Relaxed structures from a DFT study of an adlayer of CN on Ni-terminated δ-Ni2Si(100) (axes b < a < c)

They can include metastable forms and reference structures, such as a clean host or a free molecule. Learned potentials proposed many of the starting structures, and made any amorphous part.

A slab (C12N12Ni48Si24), relaxed in rev-vdW-DF2 with the first 32 atoms held:
96
Lattice="10.2355 0 0 -0.551 10.2207 0 0 0 22.5" pbc="T T F"
Ni 0.311 1.679 6
Ni 7.85 4.234 6
Ni 5.154 6.789 6
Ni 2.457 9.344 6
Ni 4.737 0.949 6.646
Ni 2.041 3.504 6.646
Ni 9.58 6.059 6.646
Ni 6.883 8.614 6.646
Si 9.008 0.055 6.872
Si 6.311 2.61 6.872
Si 3.615 5.165 6.872
Si 0.918 7.72 6.872
Si 2.542 1.332 7.232
Si -0.155 3.887 7.232
Si 7.384 6.443 7.232
Si 4.687 8.998 7.232
Ni 8.507 2.226 7.459
Ni 5.81 4.782 7.459
Ni 3.114 7.337 7.459
Ni 0.417 9.892 7.459
Ni 6.777 0.401 8.104
Ni 4.081 2.956 8.104
Ni 1.384 5.511 8.104
Ni 8.923 8.067 8.104
Ni 0.762 2.154 8.508
Ni 8.3 4.709 8.508
Ni 5.604 7.264 8.508
Ni 2.907 9.819 8.508
Ni 9.268 0.329 9.154
Ni 6.571 2.884 9.154
Ni 3.874 5.439 9.154
Ni 1.178 7.994 9.154
Si 4.992 1.203 9.278
Si 9.836 6.314 9.256
Si 7.128 8.858 9.409
Si 2.29 3.751 9.55
Si 6.063 5.095 9.704
Si 3.378 7.621 9.745
Si 0.663 10.211 9.685
Si 8.785 2.487 9.787
Ni 2.828 1.584 9.863
Ni 0.088 4.184 9.88
Ni 7.659 6.696 9.862
Ni 4.942 9.294 9.938
Ni 4.574 3.429 10.535
Ni 9.429 8.475 10.51
Ni 7.221 0.691 10.769
Ni 1.785 5.777 10.837
Ni 5.363 6.907 10.942
Ni 0.555 1.815 10.98
Ni 7.832 4.312 10.968
Ni 2.358 9.456 11.016
Ni 9.532 6.146 11.537
Ni 4.683 1.032 11.581
Si 6.399 2.666 11.646
Si 9.327 0.094 11.682
Ni 7.269 8.436 11.721
Si 3.827 5.199 11.847
Si 0.945 7.792 11.832
Ni 2.624 3.225 11.956
Ni 3.178 7.398 12.067
Ni 8.597 2.231 12.226
Si 0.614 4.641 12.539
Si 5.426 9.705 12.508
C 8.289 5.11 12.56
C 2.877 10.204 12.602
Ni 5.983 5.292 12.693
C 1.187 2.196 12.807
N 0.08 2.939 12.795
C 5.952 7.247 12.788
N 4.838 8.008 12.785
Ni 1.119 0.288 12.935
Ni 9.341 8.476 13.131
Ni 4.852 3.151 13.23
Ni 7.934 0.024 13.629
N 7.829 5.518 13.64
N 2.999 0.321 13.729
Ni 2.3 5.664 13.692
Si 7.577 7.282 13.896
N 7.492 1.976 13.974
Si 2.978 2.089 13.975
C 6.383 2.435 13.956
C 0.49 7.791 14.138
N 5.091 4.897 14.433
C 3.935 5.229 14.4
C 9.103 10.161 14.431
N 1.543 7.38 14.495
C 5.724 9.852 14.54
C 0.779 4.838 14.55
N 0.407 0.414 14.904
N -0.017 4.588 15.379
N 4.882 9.856 15.361
C 2.555 2.409 15.72
C 7.141 7.376 15.669
N 2.461 2.689 16.846
N 6.949 7.414 16.816

A slab (C12N12Ni48Si24), relaxed in rev-vdW-DF2 with the first 32 atoms held:
96
Lattice="10.2355 0 0 -0.551 10.2207 0 0 0 22.5" pbc="T T F"
Ni 0.311 1.679 6
Ni 7.85 4.234 6
Ni 5.154 6.789 6
Ni 2.457 9.344 6
Ni 4.737 0.949 6.646
Ni 2.041 3.504 6.646
Ni 9.58 6.059 6.646
Ni 6.883 8.614 6.646
Si 9.008 0.055 6.872
Si 6.311 2.61 6.872
Si 3.615 5.165 6.872
Si 0.918 7.72 6.872
Si 2.542 1.332 7.232
Si -0.155 3.887 7.232
Si 7.384 6.443 7.232
Si 4.687 8.998 7.232
Ni 8.507 2.226 7.459
Ni 5.81 4.782 7.459
Ni 3.114 7.337 7.459
Ni 0.417 9.892 7.459
Ni 6.777 0.401 8.104
Ni 4.081 2.956 8.104
Ni 1.384 5.511 8.104
Ni 8.923 8.067 8.104
Ni 0.762 2.154 8.508
Ni 8.3 4.709 8.508
Ni 5.604 7.264 8.508
Ni 2.907 9.819 8.508
Ni 9.268 0.329 9.154
Ni 6.571 2.884 9.154
Ni 3.874 5.439 9.154
Ni 1.178 7.994 9.154
Si 2.295 3.758 9.279
Si 7.139 8.868 9.257
Si 4.982 1.192 9.408
Si 9.829 6.306 9.543
Si 8.753 2.546 9.685
Si 3.366 7.65 9.704
Si 0.681 10.176 9.746
Si 6.089 5.042 9.786
Ni 2.797 1.628 9.939
Ni 0.131 4.139 9.863
Ni 7.628 6.739 9.883
Ni 4.962 9.251 9.862
Ni 7.283 0.81 10.509
Ni 1.877 5.985 10.534
Ni 4.524 3.248 10.766
Ni 9.322 8.336 10.833
Ni 2.665 9.461 10.942
Ni 0.213 1.789 11.015
Ni 8.093 4.37 10.984
Ni 5.134 6.865 10.967
Ni 6.832 8.7 11.537
Ni 1.987 3.586 11.582
Si 3.7 5.222 11.648
Ni 5.119 0.769 11.717
Si 6.628 2.646 11.683
Si 9.033 0.126 11.832
Si 1.127 7.754 11.845
Ni -0.083 5.785 11.944
Ni 0.479 9.952 12.069
Ni 5.899 4.783 12.229
Si 3.278 2.038 12.51
Si 8.15 7.19 12.531
C 0.732 2.536 12.602
C 5.589 7.662 12.56
Ni 3.282 7.844 12.692
N 2.691 0.341 12.786
C 8.728 4.742 12.813
N 7.62 5.486 12.79
C 3.253 9.8 12.789
Ni 8.658 2.829 12.929
Ni 7.19 0.802 13.126
Ni 2.142 5.704 13.224
Ni 5.23 2.576 13.626
N 5.129 8.069 13.64
N 0.301 2.872 13.728
Ni -0.404 8.215 13.691
Si 4.877 9.833 13.897
N 4.784 4.532 13.962
Si 0.265 4.642 13.97
C 3.672 4.986 13.95
C 8.568 0.118 14.142
C 6.943 2.497 14.436
N 2.388 7.45 14.431
C 1.232 7.78 14.397
C 8.313 7.383 14.545
N 9.069 9.926 14.498
C 3.584 2.178 14.551
N 7.947 2.953 14.896
N 2.729 2.175 15.358
N 7.516 7.126 15.371
C -0.15 4.963 15.715
C 4.445 9.927 15.671
N -0.241 5.241 16.843
N 4.257 9.963 16.819

A slab (C12N12Ni48Si24), relaxed in rev-vdW-DF2 with the first 32 atoms held:
96
Lattice="10.2355 0 0 -0.551 10.2207 0 0 0 22.5" pbc="T T F"
Ni 0.311 1.679 6
Ni 7.85 4.234 6
Ni 5.154 6.789 6
Ni 2.457 9.344 6
Ni 4.737 0.949 6.646
Ni 2.041 3.504 6.646
Ni 9.58 6.059 6.646
Ni 6.883 8.614 6.646
Si 9.008 0.055 6.872
Si 6.311 2.61 6.872
Si 3.615 5.165 6.872
Si 0.918 7.72 6.872
Si 2.542 1.332 7.232
Si -0.155 3.887 7.232
Si 7.384 6.443 7.232
Si 4.687 8.998 7.232
Ni 8.507 2.226 7.459
Ni 5.81 4.782 7.459
Ni 3.114 7.337 7.459
Ni 0.417 9.892 7.459
Ni 6.777 0.401 8.104
Ni 4.081 2.956 8.104
Ni 1.384 5.511 8.104
Ni 8.923 8.067 8.104
Ni 0.762 2.154 8.508
Ni 8.3 4.709 8.508
Ni 5.604 7.264 8.508
Ni 2.907 9.819 8.508
Ni 9.268 0.329 9.154
Ni 6.571 2.884 9.154
Ni 3.874 5.439 9.154
Ni 1.178 7.994 9.154
Si 4.994 1.203 9.256
Si 9.834 6.313 9.278
Si 2.285 3.747 9.408
Si 7.133 8.861 9.546
Si 8.771 2.511 9.746
Si 6.056 5.101 9.685
Si 0.669 10.205 9.704
Si 3.392 7.597 9.786
Ni 2.816 1.586 9.862
Ni 0.1 4.183 9.939
Ni 7.67 6.695 9.863
Ni 4.931 9.294 9.882
Ni 4.586 3.365 10.509
Ni 9.416 8.54 10.534
Ni 7.177 0.669 10.834
Ni 1.827 5.802 10.768
Ni 0.52 1.796 10.942
Ni 7.752 4.345 11.015
Ni 5.397 6.925 10.983
Ni 2.438 9.421 10.967
Ni 4.687 1.034 11.537
Ni 9.525 6.141 11.582
Si 1.005 7.776 11.648
Ni 2.424 3.325 11.719
Si 3.932 5.202 11.684
Si 9.218 0.089 11.845
Si 6.337 2.681 11.831
Ni 7.459 8.339 11.947
Ni 8.569 2.286 12.068
Ni 3.202 7.339 12.228
Si 0.582 4.593 12.509
Si 5.454 9.747 12.535
C 8.269 5.092 12.602
C 2.893 10.217 12.56
Ni 1.137 0.179 12.692
C 1.107 2.135 12.789
N -0.006 2.896 12.786
C 6.03 7.301 12.813
N 4.922 8.044 12.792
Ni 5.959 5.391 12.934
Ni 4.496 3.358 13.127
Ni 9.685 8.259 13.226
N 2.984 0.404 13.64
Ni 2.535 5.133 13.628
Ni 7.688 0.55 13.691
N 7.839 5.429 13.728
Si 2.732 2.168 13.897
N 2.09 7.088 13.967
Si 7.808 7.199 13.971
C 0.98 7.543 13.952
C 5.877 2.676 14.139
C 9.323 0.115 14.398
C 4.248 5.053 14.439
N -0.307 10.005 14.432
N 6.93 2.264 14.496
C 0.884 4.737 14.546
C 5.617 9.943 14.548
N 5.249 5.51 14.902
N 0.034 4.737 15.36
N 4.819 9.69 15.374
C 2.299 2.263 15.67
C 7.389 7.519 15.716
N 2.111 2.301 16.818
N 7.292 7.797 16.843

A slab (C12N12Ni48Si24), relaxed in rev-vdW-DF2 with the first 32 atoms held:
96
Lattice="10.2355 0 0 -0.551 10.2207 0 0 0 22.5" pbc="T T F"
Ni 0.311 1.679 6
Ni 7.85 4.234 6
Ni 5.154 6.789 6
Ni 2.457 9.344 6
Ni 4.737 0.949 6.646
Ni 2.041 3.504 6.646
Ni 9.58 6.059 6.646
Ni 6.883 8.614 6.646
Si 9.008 0.055 6.872
Si 6.311 2.61 6.872
Si 3.615 5.165 6.872
Si 0.918 7.72 6.872
Si 2.542 1.332 7.232
Si -0.155 3.887 7.232
Si 7.384 6.443 7.232
Si 4.687 8.998 7.232
Ni 8.507 2.226 7.459
Ni 5.81 4.782 7.459
Ni 3.114 7.337 7.459
Ni 0.417 9.892 7.459
Ni 6.777 0.401 8.104
Ni 4.081 2.956 8.104
Ni 1.384 5.511 8.104
Ni 8.923 8.067 8.104
Ni 0.762 2.154 8.508
Ni 8.3 4.709 8.508
Ni 5.604 7.264 8.508
Ni 2.907 9.819 8.508
Ni 9.268 0.329 9.154
Ni 6.571 2.884 9.154
Ni 3.874 5.439 9.154
Ni 1.178 7.994 9.154
Si 4.99 1.194 9.292
Si 9.849 6.334 9.315
Si 7.146 8.866 9.435
Si 2.268 3.76 9.56
Si 1.229 0.011 9.725
Si 6.081 5.078 9.707
Si 3.402 7.582 9.734
Si 8.754 2.493 9.776
Ni 7.661 6.706 9.844
Ni 2.827 1.585 9.9
Ni 0.057 4.194 9.859
Ni 4.96 9.278 9.932
Ni 4.556 3.406 10.528
Ni 9.479 8.574 10.558
Ni 7.211 0.728 10.714
Ni 0.482 1.949 10.948
Ni 5.365 6.852 10.945
Ni 2.494 9.363 10.904
Ni 7.859 4.308 10.99
Ni 1.668 5.682 11
Ni 4.712 0.971 11.606
Ni 9.443 6.291 11.564
Si 6.367 2.679 11.656
Si 9.221 0.098 11.756
Si 3.791 5.149 11.813
Si 0.964 7.793 11.841
Ni 7.304 8.36 11.764
Ni 2.549 3.198 11.926
Ni 3.176 7.331 12.085
Ni 1.198 0.066 12.316
Ni 8.546 2.229 12.287
Si 5.455 9.636 12.528
C 2.881 10.087 12.543
Si 0.355 4.564 12.636
C 8.598 4.852 12.655
Ni 5.978 5.183 12.68
N 0.117 2.782 12.751
C 5.958 7.16 12.776
N 4.854 7.933 12.787
C 1.181 1.979 12.856
Ni 4.72 3.038 13.217
Ni 9.345 8.502 13.262
N 7.809 5.375 13.507
N 2.857 0.123 13.624
Ni 2.238 5.444 13.624
Ni 7.856 0.012 13.671
Si 7.617 7.126 13.841
Si 2.823 1.901 13.934
C 6.279 2.385 13.939
N 7.412 1.985 13.953
C 0.527 7.693 14.104
N 5.065 4.826 14.438
C 3.891 5.068 14.357
N 1.576 7.23 14.409
C 0.779 4.674 14.616
C 5.696 9.793 14.605
C 9.134 9.839 14.582
N 4.774 9.755 15.334
N 9.701 0.379 15.482
N 0.004 4.412 15.461
C 7.114 7.182 15.597
C 2.474 2.131 15.708
N 6.864 7.205 16.734
N 2.394 2.326 16.854

A slab (C12N12Ni48Si24), relaxed in rev-vdW-DF2 with the first 32 atoms held:
96
Lattice="10.2355 0 0 -0.551 10.2207 0 0 0 22.5" pbc="T T F"
Ni 0.311 1.679 6
Ni 7.85 4.234 6
Ni 5.154 6.789 6
Ni 2.457 9.344 6
Ni 4.737 0.949 6.646
Ni 2.041 3.504 6.646
Ni 9.58 6.059 6.646
Ni 6.883 8.614 6.646
Si 9.008 0.055 6.872
Si 6.311 2.61 6.872
Si 3.615 5.165 6.872
Si 0.918 7.72 6.872
Si 2.542 1.332 7.232
Si -0.155 3.887 7.232
Si 7.384 6.443 7.232
Si 4.687 8.998 7.232
Ni 8.507 2.226 7.459
Ni 5.81 4.782 7.459
Ni 3.114 7.337 7.459
Ni 0.417 9.892 7.459
Ni 6.777 0.401 8.104
Ni 4.081 2.956 8.104
Ni 1.384 5.511 8.104
Ni 8.923 8.067 8.104
Ni 0.762 2.154 8.508
Ni 8.3 4.709 8.508
Ni 5.604 7.264 8.508
Ni 2.907 9.819 8.508
Ni 9.268 0.329 9.154
Ni 6.571 2.884 9.154
Ni 3.874 5.439 9.154
Ni 1.178 7.994 9.154
Si 4.978 1.197 9.285
Si 2.31 3.756 9.347
Si 7.126 8.892 9.342
Si 9.841 6.308 9.502
Si 6.087 5.06 9.718
Si 3.372 7.665 9.706
Si 0.676 10.172 9.723
Si 8.762 2.533 9.771
Ni 0.128 4.128 9.857
Ni 7.643 6.74 9.907
Ni 4.956 9.274 9.947
Ni 2.83 1.616 10.027
Ni 7.304 0.845 10.607
Ni 4.49 3.478 10.63
Ni 1.959 5.938 10.591
Ni 9.278 8.511 10.579
Ni 5.102 6.785 10.897
Ni 0.353 1.675 10.957
Ni 7.967 4.432 11.042
Ni 2.482 9.411 10.972
Ni 4.996 0.975 11.558
Si 6.438 2.771 11.7
Ni 1.92 3.555 11.682
Si 0.941 7.614 11.732
Ni 6.785 8.637 11.667
Ni -0.147 5.557 11.833
Si 8.92 0.051 12.034
Si 3.652 5.128 12.019
Ni 8.589 2.311 12.273
Ni 0.3 9.757 12.326
Si 3.062 1.817 12.444
Si 8.368 7.214 12.406
Ni 5.861 5.123 12.502
Ni 3.155 7.596 12.509
C 0.566 2.614 12.597
C 5.667 7.212 12.609
N 7.715 5.552 12.707
N 2.593 0.127 12.84
C 3.096 9.532 12.83
C 8.742 4.691 12.914
Ni 4.722 3.069 13.201
Ni 1.867 5.698 13.204
Si 4.91 9.56 13.213
Ni 6.827 1.055 13.402
N 5.013 7.814 13.521
N 10.081 2.643 13.591
Ni -0.166 7.706 13.806
C 9.544 9.642 13.989
C 2.102 7.35 14.178
C 5.374 4.496 14.352
C 7.667 2.195 14.501
C 3.563 2.294 14.473
C 1.455 4.702 14.639
Si 9.346 4.013 14.662
C 6.098 0.144 14.895
N 8.943 10.186 14.854
C 9.174 6.637 14.999
N 1.58 7.971 15.058
N 2.897 1.846 15.332
N 8.143 2.914 15.326
N 0.729 4.171 15.421
N 5.517 5.016 15.398
N 8.832 5.595 15.447
N 5.153 9.962 15.929

A slab (C12N12Ni48Si24), relaxed in rev-vdW-DF2 with the first 32 atoms held:
96
Lattice="10.2355 0 0 -0.551 10.2207 0 0 0 22.5" pbc="T T F"
Ni 0.311 1.679 6
Ni 7.85 4.234 6
Ni 5.154 6.789 6
Ni 2.457 9.344 6
Ni 4.737 0.949 6.646
Ni 2.041 3.504 6.646
Ni 9.58 6.059 6.646
Ni 6.883 8.614 6.646
Si 9.008 0.055 6.872
Si 6.311 2.61 6.872
Si 3.615 5.165 6.872
Si 0.918 7.72 6.872
Si 2.542 1.332 7.232
Si -0.155 3.887 7.232
Si 7.384 6.443 7.232
Si 4.687 8.998 7.232
Ni 8.507 2.226 7.459
Ni 5.81 4.782 7.459
Ni 3.114 7.337 7.459
Ni 0.417 9.892 7.459
Ni 6.777 0.401 8.104
Ni 4.081 2.956 8.104
Ni 1.384 5.511 8.104
Ni 8.923 8.067 8.104
Ni 0.762 2.154 8.508
Ni 8.3 4.709 8.508
Ni 5.604 7.264 8.508
Ni 2.907 9.819 8.508
Ni 9.268 0.329 9.154
Ni 6.571 2.884 9.154
Ni 3.874 5.439 9.154
Ni 1.178 7.994 9.154
Si 4.99 1.212 9.371
Si 2.292 3.768 9.371
Si 9.832 6.323 9.371
Si 7.135 8.878 9.371
Si 8.785 2.508 9.722
Si 6.088 5.062 9.722
Si 3.392 7.618 9.722
Si 0.695 10.173 9.722
Ni 2.809 1.617 9.952
Ni 0.113 4.172 9.954
Ni 7.652 6.727 9.953
Ni 4.955 9.282 9.954
Ni 7.24 0.879 10.622
Ni 4.544 3.433 10.621
Ni 1.847 5.989 10.621
Ni 9.385 8.543 10.62
Ni 0.357 1.674 10.916
Ni 7.895 4.229 10.916
Ni 5.2 6.784 10.916
Ni 2.502 9.338 10.915
Ni 4.776 1.006 11.65
Ni 2.08 3.561 11.651
Ni 9.617 6.117 11.651
Ni 6.922 8.671 11.653
Si 9.043 0.084 11.889
Si 6.345 2.639 11.892
Si 3.65 5.194 11.889
Si 0.952 7.749 11.891
Ni 8.592 2.4 12.405
Ni 5.898 4.955 12.407
Ni 3.201 7.51 12.405
Ni 0.503 10.065 12.404
C 1.126 1.878 12.669
C 8.667 4.439 12.665
C 5.97 6.99 12.668
C 3.278 9.546 12.664
Si 2.931 1.751 13.07
Si 0.236 4.305 13.07
Si 7.775 6.86 13.074
Si 5.081 9.413 13.074
N 2.834 0.013 13.179
Ni 7.168 0.686 13.239
N 0.134 2.567 13.187
Ni 4.467 3.244 13.236
N 7.675 5.123 13.19
Ni 1.774 5.797 13.238
N 4.977 7.675 13.191
Ni 9.31 8.355 13.238
C 7.799 2.125 14.315
C 5.101 4.68 14.316
C 2.404 7.236 14.314
C -0.288 9.791 14.315
C 3.632 2.474 14.764
C 0.929 5.034 14.764
C 8.469 7.592 14.766
C 5.771 10.147 14.766
N 0.351 0.291 15.24
N 7.884 2.845 15.241
N 5.183 5.398 15.244
N 2.488 7.959 15.238
N 3.142 2.106 15.771
N 0.432 4.673 15.77
N 7.971 7.23 15.771
N 5.271 9.786 15.771
